Relaxed structures: amorphous Al47Y26Si14B13 oxynitride with 32% N

A learned potential made each cell by melting and quenching, and DFT then relaxed it at 0 K.

A cell of the glass, with its volume free (Al20B5N18O39Si6Y11), relaxed in r2SCAN+rVV10:
99
Lattice="10.5482 0 0 0 10.5482 0 0 0 10.5482" pbc="T T T"
Al 8.52 9.747 0.172
O 6.822 9.268 0.394
Si 8.497 4.117 0.48
O 7.792 5.572 0.494
Al 0.164 7.339 0.615
Al 3.179 8.851 0.717
O 10.056 4.122 0.994
O 2.421 2.504 1.159
Al 3.024 4.186 1.226
N 4.107 10.411 1.159
O 9.764 10.414 1.218
N 7.812 2.733 1.383
N 1.429 8.487 1.366
O 1.943 5.572 1.478
O 4.246 7.712 1.667
Y 5.905 6.08 1.832
Al 3.028 1.049 2.044
Y 10.332 2.073 1.986
O 10.043 6.521 2.098
Si 0.438 9.685 2.124
Al 0.427 5.019 2.163
O 4.253 4.466 2.4
O 7.245 7.805 2.577
Y 5.746 9.425 2.555
N 1.335 0.423 2.772
O 0.964 3.688 3.138
Y 2.703 7.103 3.102
Al 7.376 2.386 3.215
Al 8.683 7.004 3.229
O 9.977 8.911 3.16
O 7.705 5.421 3.286
N 6.793 0.632 3.559
N 3.617 1.644 3.714
Al 4.347 3.344 3.746
O 9.028 2.314 3.884
N 6.134 3.442 4.256
Al 1.986 1.002 4.405
N 5.258 6.224 4.387
N 4.449 8.597 4.448
Si 6.601 5.077 4.457
O 1.743 8.531 4.672
Al 1.458 3.933 4.844
N 1.728 5.867 4.831
Al 10.482 8.682 4.788
B 6.696 0.589 4.888
B 5.535 7.614 4.855
N 9.49 7.118 5.035
O 0.97 2.142 5.276
O 3.346 3.715 5.274
Al 9.798 2.711 5.402
Si 3.146 9.04 5.433
Si 0.154 5.976 5.601
O 6.648 7.975 5.578
N 10.305 4.385 5.671
O 7.345 5.443 5.835
O 10.229 10.062 5.804
Y 4.429 1.581 5.949
N 2.627 0.048 5.971
Y 3.631 5.752 6.095
N 6.477 0.707 6.21
Al 8.032 7.105 6.378
O 3.424 8.093 6.77
O 8.912 2.369 6.93
Al 0.989 10.395 6.94
Y 8.436 0.047 7.219
O 0.363 6.504 7.197
Y 7.607 4.115 7.472
O 8.795 8.445 7.533
O 4.995 6.514 7.861
O 8.145 6.15 8.005
N 0.03 0.829 8.133
O 2.828 5.351 8.123
Si 4.375 8.021 8.119
O 1.127 8.911 8.088
O 4.109 1.838 8.23
O 5.418 3.867 8.172
O 5.755 8.857 8.339
Al 1.117 5.408 8.423
Al 10.225 7.746 8.409
Al 9.931 2.552 8.598
O 0.728 3.719 8.559
B 5.119 2.642 8.742
B 2.102 9.377 9.047
Al 4.404 5.254 9.08
B 0.569 0.674 9.445
N 8.48 3.389 9.444
N 3.349 8.656 9.361
O 8.026 0.465 9.53
Y 2.304 2.437 9.495
Y 7.127 7.217 9.528
O 0.505 6.555 9.625
N 1.823 0.04 9.728
O 5.865 2.05 9.725
Y 5.245 10.409 9.804
O 0.162 1.772 10.238
Al 7.553 2.027 10.247
O 3.653 4.05 10.153
O 9.386 8.262 10.161
O 5.358 6.143 10.274

A cell of the glass, with its volume free (Al20B6N19O39Si6Y11), relaxed in r2SCAN+rVV10:
101
Lattice="10.6058 0 0 0 10.6058 0 0 0 10.6058" pbc="T T T"
N 9.118 2.402 0
N 6.608 7.555 0.017
O 3.938 1.296 0.053
Si 5.062 8.122 0.276
O 6.393 2.453 0.371
O 8.963 8.325 0.374
B 10.38 2.39 0.539
B 7.935 7.445 0.687
N 1.035 2.356 0.875
Al 7.845 1.342 0.998
O 2.18 4.925 1.529
B 6.446 3.239 1.565
N 8.023 6.358 1.559
Al 1.312 6.52 1.58
N 5.908 4.506 1.732
Al 3.874 1.354 1.815
Al 4.052 4.54 1.847
O 4.628 8.439 1.824
O 5.428 0.374 1.881
O 8.948 0.327 1.954
Al 1.748 3.352 2.286
O 10.361 6.256 2.295
O 2.683 0.26 2.512
O 7.254 2.477 2.479
B 9.017 6.073 2.49
Y 0.526 10.348 2.651
N 3.552 2.952 2.8
O 6.905 8.909 2.766
Si 5.42 9.575 2.775
O 1.795 7.545 2.955
O 0.302 3.741 3.101
Y 6.417 6.335 3.132
O 4.129 5.861 3.18
Al 8.22 9.938 3.252
O 9.688 9.076 3.774
N 8.622 5.87 3.889
O 0.071 1.338 4.123
Al 2.924 6.767 4.068
Al 7.467 2.146 4.247
Al 3.088 10.566 4.243
N 4.766 9.82 4.3
Si 10.443 2.932 4.384
Y 10.5 7.025 4.477
N 7.78 0.407 4.672
Al 4.162 2.92 4.67
O 1.566 9.906 4.792
N 8.848 3.189 4.946
O 1.73 5.673 4.872
O 3.395 1.431 5.122
O 6.1 7.433 5.051
Si 8.399 4.879 5.239
O 5.9 2.441 5.307
O 3.164 7.921 5.425
B 1.88 4.46 5.504
Al 4.837 8.491 5.577
N 0.784 3.531 5.695
N 6.772 4.811 5.688
Y 9.792 10.469 5.688
N 3.244 4.031 5.945
Y 6.256 0.404 6.389
Al 6.191 6.337 6.395
N 0.216 8.396 6.378
Al 2.016 8.913 6.463
N 9.393 5.299 6.565
Y 2.02 1.943 6.739
Al 9.808 3.36 6.897
O 4.55 6.328 6.934
Al 6.517 3.5 6.963
O 10.397 1.471 7.148
O 5.49 9.14 7.076
O 2.386 10.501 7.199
Si 3.907 4.902 7.301
B 10.229 7.927 7.449
O 8.193 10.169 7.442
N 8.063 2.809 7.852
O 7.066 6.718 7.863
N 5.119 3.972 8.109
Al 8.687 6.027 8.07
O 2.488 8.305 8.174
O 2.658 5.38 8.323
N 9.565 7.574 8.54
O 5.278 1.23 8.56
O 2.601 2.436 8.746
O 10.38 3.728 8.715
Y 6.996 8.753 8.683
Y 9.352 0.569 8.927
Si 8.805 3.482 9.227
Al 2.625 6.961 9.222
Al 4.315 2.656 9.283
Y 2.665 10.299 9.255
O 8.205 4.972 9.503
O 0.436 9.887 9.836
Y 1.733 4.125 9.895
O 4.863 9.499 9.986
Y 5.962 5.284 10.086
Al 10.468 8.157 10.074
O 7.364 0.187 10.228
Al 5.606 0.6 10.234
O 4.143 6.937 10.208
N 1.239 6.967 10.435
O 3.97 4.012 10.559

A cell of the glass, with its volume free (Al20B5N18O39Si6Y11), relaxed in r2SCAN+rVV10:
99
Lattice="10.5932 0 0 0 10.5932 0 0 0 10.5932" pbc="T T T"
O 1.834 5.031 0.019
Al 9.008 3.695 0.183
N 9.351 5.514 0.389
Y 3.345 6.422 0.408
O 2.428 0.868 0.626
O 10.592 2.986 0.565
O 7.272 7.412 0.572
Y 5.786 3.589 0.994
O 5.423 5.801 0.989
Si 3.19 2.228 1.168
N 7.94 2.743 1.328
Al 1 4.249 1.34
N 9.671 8.271 1.406
Si 9.729 6.57 1.683
O 4.538 9.566 1.834
O 4.616 1.813 1.94
N 10.228 0.443 1.961
Al 8.464 1.168 2.14
Al 6.763 6.459 2.098
N 2.098 2.998 2.25
O 0.618 6.001 2.323
O 7.123 0.077 2.41
O 3.173 7.154 2.453
Si 10.224 9.374 2.545
Al 5.376 0.354 2.584
Al 1.024 1.457 2.853
O 8.575 6.416 2.93
Al 8.021 3.552 2.986
N 6.543 4.618 2.992
Al 4.389 8.273 3.005
O 1.043 8.762 3.01
Al 1.658 7.188 3.346
O 5.908 7.356 3.364
O 2.293 0.6 3.787
N 9.376 4.308 3.849
O 8.259 1.939 3.873
B 5.533 4.447 3.851
O 9.309 9.46 3.947
B 9.095 5.651 4.144
O 5.4 0.516 4.361
O 0.456 2.146 4.362
N 4.553 4.277 4.697
Y 2.568 3.063 4.799
N 4.261 8.6 4.815
Y 7.453 10.516 4.757
Al 9.541 2.754 4.902
B 1.931 0.328 5.099
N 2.147 7.176 5.145
Al 5.681 7.413 5.186
N 9.355 6.273 5.409
Al 10.086 9.676 5.521
O 1.174 9.857 5.512
B 3.138 8.142 5.574
N 1.584 4.759 5.791
O 7.214 8.009 5.755
B 2.108 6.057 6.041
O 9.171 0.531 6.057
N 2.551 1.107 6.138
Y 4.506 10.465 6.229
Al 10.452 5.018 6.317
Al 5.04 4.6 6.443
Si 8.526 7.297 6.533
N 9.43 3.471 6.559
O 5.12 6.404 6.562
O 6.514 3.757 6.948
O 3.233 8.631 6.922
N 9.485 8.69 6.946
N 6.654 0.038 7.301
O 3.964 3.555 7.371
O 2.526 6.358 7.372
Al 8.054 4.298 7.551
Al 8.606 10.336 7.652
Si 2.151 1.061 7.817
N 8.143 6.18 7.902
Al 9.999 2.492 7.991
O 0.251 5.586 8.02
Al 3.949 7.331 8.037
Y 1.024 8.175 8
O 3.72 0.841 8.363
N 1.198 2.332 8.412
Y 5.433 2.379 8.531
Y 2.268 4.391 8.501
O 1.482 10.312 8.622
O 9.375 0.966 8.705
O 5.357 8.508 8.762
Si 6.36 9.852 8.801
O 8.998 3.652 9.008
O 4.305 5.916 9.08
Al 9.617 6.04 9.172
O 7.881 9.405 9.289
Y 6.38 6.211 9.495
O 10.003 7.75 9.465
O 2.844 8.035 9.545
O 6.487 3.998 9.632
O 5.723 0.308 9.879
Y 3.709 9.974 10.172
Y 0.374 0.95 10.274
O 3.858 3.031 10.479
Al 8.649 8.334 10.498

A cell of the glass, with its volume free (Al20B6N19O39Si6Y11), relaxed in r2SCAN+rVV10:
101
Lattice="10.8366 0 0 0 10.8366 0 0 0 10.8366" pbc="T T T"
Al 8.835 9.388 0.072
O 1.646 8.344 0.265
Y 9.237 5.692 0.427
O 4.342 6.487 0.711
O 7.778 10.592 0.796
Al 4.725 4.775 0.935
O 0.368 6.244 1.031
Y 1.772 2.4 1.137
O 8.597 3.715 1.247
N 9.752 8.476 1.309
Al 6.869 3.507 1.369
Si 0.488 7.843 1.379
O 3.404 3.839 1.569
O 4.047 8.894 1.637
O 2.932 0.478 1.71
Y 5.694 10.539 1.651
O 0.439 3.828 1.873
Al 5.139 7.453 2.026
O 6.672 8.356 1.999
Al 8.322 0.819 2.066
O 6.874 1.928 2.155
O 9.863 1.453 2.383
Al 9.795 3.167 2.429
N 5.893 4.796 2.451
N 8.492 6.089 2.558
Al 8.423 7.915 2.615
N 1.266 7.815 2.899
Al 2.94 8.517 3.029
Si 3.2 0.525 3.332
Y 0.519 5.554 3.307
O 4.828 0.754 3.478
Si 7.145 5.513 3.465
O 7.708 0.089 3.557
N 2.367 1.995 3.658
Y 3.966 3.836 3.665
N 4.232 7.26 3.709
O 9.925 3.873 4.08
O 9.169 8.677 4.05
N 2.68 9.976 4.132
Y 6.63 1.843 4.517
N 6.639 6.893 4.454
B 5.429 7.609 4.526
B 1.567 2.108 4.706
N 7.36 4.278 4.703
N 2.318 4.894 4.73
Al 8.625 10.129 4.788
Y 0.461 8.613 4.852
O 10.659 6.513 5.15
Al 3.271 6.409 5.221
Si 8.851 3.8 5.324
O 4.942 2.81 5.404
N 5.217 8.756 5.504
O 8.727 2.15 5.639
Al 3.424 9.33 5.679
O 10.084 10.571 5.741
N 0.898 2.38 5.82
B 6.335 9.419 5.858
O 4.652 5.566 6.032
N 2.42 7.82 6.018
Al 1.765 4.01 6.224
N 7.442 10.039 6.179
Al 10.23 1.409 6.314
Y 6.875 5.964 6.467
Al 4.764 3.94 6.689
N 9.187 4.555 6.835
Al 10.402 5.937 6.755
O 3.254 10.501 6.942
O 3.173 3.493 7.328
O 1.051 5.091 7.436
O 10.218 7.459 7.642
B 2.192 10.798 7.728
O 5.963 4.348 7.883
Y 8.767 9.079 7.854
O 10.186 1.785 8.078
N 6.664 7.697 8.12
Y 1.709 7.884 8.098
N 1.068 10.055 8.169
O 2.26 1.21 8.411
Al 9.476 3.46 8.403
Si 3.189 2.484 8.634
Al 5.277 8.848 8.566
O 5.783 10.536 8.566
O 4.706 1.899 8.731
O 7.951 3.172 9.14
Al 0.049 0.454 9.165
Al 1.3 4.749 9.245
B 7.355 7.126 9.227
B 5.138 0.66 9.287
Si 6.732 4.186 9.327
N 3.702 8.518 9.327
O 7.498 5.747 9.493
O 9.47 10.252 9.508
O 10.455 4.394 9.571
O 2.182 6.177 9.596
O 2.38 3.369 9.743
O 8.185 7.938 9.988
O 4.747 0.409 10.575
O 0.911 0.834 10.64
Al 3.116 7.3 10.551
Y 2.654 10.263 10.629
N 5.873 3.902 10.701

A cell of the glass, with its volume free (Al20B5N18O39Si6Y11), relaxed in r2SCAN+rVV10:
99
Lattice="10.6591 0 0 0 10.6591 0 0 0 10.6591" pbc="T T T"
Si 10.516 9.057 0.025
B 1.521 0.112 0.54
O 2.28 6.546 0.643
O 0.648 4.463 0.693
N 1.362 9.364 0.703
B 8.941 7.773 0.758
Y 10.03 2.76 1.002
O 7.867 6.99 0.977
N 9.066 9.169 0.989
O 6.379 0.081 1.191
O 7.82 4.291 1.189
N 1.106 1.196 1.394
N 3.899 1.104 1.631
Y 6.261 2.745 1.817
Y 2.428 4.516 1.956
Al 7.931 10.169 1.97
O 8.535 1.189 2.092
O 4.763 4.313 2.086
Al 7.821 5.775 2.189
O 4.615 8.694 2.233
Y 2.417 8.158 2.308
Al 4.948 10.417 2.287
Si 2.349 1.15 2.556
B 4.948 5.491 2.773
N 6.218 6.087 3.066
O 3.716 6.181 3.055
Al 5.874 7.898 3.232
O 2.374 2.614 3.307
O 9.882 3.176 3.313
O 7.125 9.209 3.268
O 0.58 8.37 3.446
O 8.991 6.061 3.454
Al 9.298 1.574 3.638
N 2.425 10.462 3.645
O 5.077 0.356 3.949
N 1.127 5.438 3.915
O 6.81 3.178 3.977
Al 10.536 6.824 3.96
Al 0.911 9.77 4.526
N 10.367 0.477 4.676
Al 10.578 4.126 4.66
Al 2.824 5.838 4.685
N 7.929 1.183 4.839
O 5.355 8.107 4.904
Al 3.613 0.259 4.991
B 6.891 2.185 4.999
Al 2.487 3.067 5.039
Y 7.5 5.135 5.092
N 3.716 4.37 5.2
Y 6.431 10.089 5.339
O 10.187 7.475 5.544
N 2.734 7.406 5.594
N 0.85 3.101 5.813
Si 9.114 0.45 5.858
O 9.354 4.567 5.949
N 3.038 1.576 6.08
N 6.03 2.11 6.108
Si 4.189 8.037 6.068
O 8.427 9.64 6.234
Al 0.814 1.298 6.283
Al 4.88 3.613 6.327
O 4.177 9.737 6.316
O 1.267 10.037 6.337
O 7.387 7.003 6.362
Al 8.826 7.947 6.478
O 6.147 4.757 6.893
N 9.684 1.252 7.212
Y 1.047 7.23 7.21
B 2.977 2.24 7.402
O 4.86 7.417 7.435
Al 6.262 6.371 7.602
N 4.084 3 7.943
Y 10.417 3.583 7.858
O 1.75 1.895 8.011
O 9.545 7.627 7.995
Y 2.612 10.311 8.02
Y 6.492 2.071 8.286
O 2.298 8.319 8.551
O 0.869 5.565 8.666
Al 9.268 0.619 8.896
O 7.474 0.233 9.084
O 7.117 6.323 9.16
Al 8.965 6.55 9.18
O 8.994 4.777 9.314
O 4.213 5.396 9.33
Si 4.43 3.834 9.423
O 10.371 10.021 9.381
O 4.906 0.93 9.668
O 9.419 2.172 9.696
Y 3.825 7.413 9.733
O 5.272 8.889 9.901
N 6.047 3.495 9.954
O 2.432 0.487 10.129
Al 7.38 4.719 10.09
Al 6.136 10.312 10.102
Al 0.824 5.939 10.412
O 3.419 3.057 10.53
N 10.101 7.287 10.579
Si 3.668 1.43 10.654

A cell of the glass, with its volume free (Al19B6N18O39Si6Y11), relaxed in r2SCAN+rVV10:
99
Lattice="10.5048 0 0 0 10.5048 0 0 0 10.5048" pbc="T T T"
N 8.003 8.68 0.101
B 1.491 9.274 0.133
N 0.196 9.876 0.096
Al 3.559 8.189 0.51
O 4.833 2.568 0.63
O 2.389 3.701 0.6
Al 6.168 9.11 0.588
N 4.883 5.521 0.657
O 5.78 0.293 0.79
O 7.843 1.77 0.837
N 2.547 9.671 1.018
Al 9.483 9.094 1.231
O 7.939 6.107 1.415
O 2.759 6.949 1.548
Al 6.332 1.973 1.727
O 9.498 3.911 1.682
N 5.19 8.167 1.83
O 10.166 7.713 2.044
N 1.588 1.499 2.124
O 6.747 3.758 2.105
Si 8.095 4.64 2.123
Y 9.646 1.466 2.152
Al 4.302 6.397 2.241
Si 2.407 0.073 2.484
O 8.859 9.956 2.607
Y 2.949 3.125 2.749
N 3.963 0.103 3.221
Y 1.46 7.545 3.334
Si 4.798 9.088 3.25
Y 8.464 7.493 3.446
O 6.215 1.703 3.469
N 4.082 5.215 3.649
O 1.445 9.82 3.649
O 8.155 5.101 3.698
O 3.702 8.07 3.879
O 1.602 4.197 4.079
O 9.339 2.17 4.178
O 6.074 9.164 4.288
Y 6.047 3.934 4.42
Al 4.906 1.083 4.475
O 4.062 2.644 4.634
O 10.189 6.737 4.607
Y 9.984 4.315 4.827
Si 2.769 5.074 4.842
O 2.205 6.559 5.144
Al 1.43 0.114 5.216
Al 8.949 1.166 5.552
O 6.244 5.855 5.608
Y 4.404 6.98 5.622
N 7.941 7.653 5.728
O 10.231 10.415 5.801
O 1.728 1.654 6.024
B 7.502 6.258 5.986
Al 6.863 9.117 5.953
O 7.523 0.292 6.181
Al 9.59 6.955 6.325
N 4.923 0.744 6.353
N 6.745 2.948 6.383
N 3.521 4.78 6.357
N 8.535 5.38 6.525
O 2.072 9.516 6.47
O 0.595 4.472 6.657
O 9.399 2.352 6.818
Y 3.629 2.618 6.924
O 5.424 8.526 6.857
Si 6.404 1.408 6.99
Al 0.411 9.483 7.208
Al 0.544 1.991 7.329
Al 8.14 3.746 7.318
N 10.376 7.889 7.637
Y 3.827 9.788 7.716
B 1.246 4.372 7.827
Si 3.392 5.389 7.964
O 4.225 6.788 8.016
O 7.278 8.887 8.302
O 0.556 0.394 8.357
N 1.397 3.081 8.482
Al 5.833 7.688 8.455
N 1.787 5.559 8.563
N 6.525 1.408 8.695
O 4.14 4.134 8.759
Al 0.762 7.046 8.934
O 3.671 1.02 9.049
O 8.556 3.535 9.05
O 8.795 0.064 9.136
B 8.052 9.357 9.285
N 6.71 6.355 9.418
B 10.175 0.319 9.592
Al 8.125 1.864 9.611
O 1.949 8.256 9.743
O 4.896 8.681 9.734
Al 5.214 1.256 9.912
O 9.92 6.295 9.904
O 10.127 1.712 10.169
Y 10.501 4.178 10.169
Y 1.94 1.604 10.32
B 5.843 5.878 10.317
Al 8.272 6.8 10.322
Al 4.017 4.058 10.502
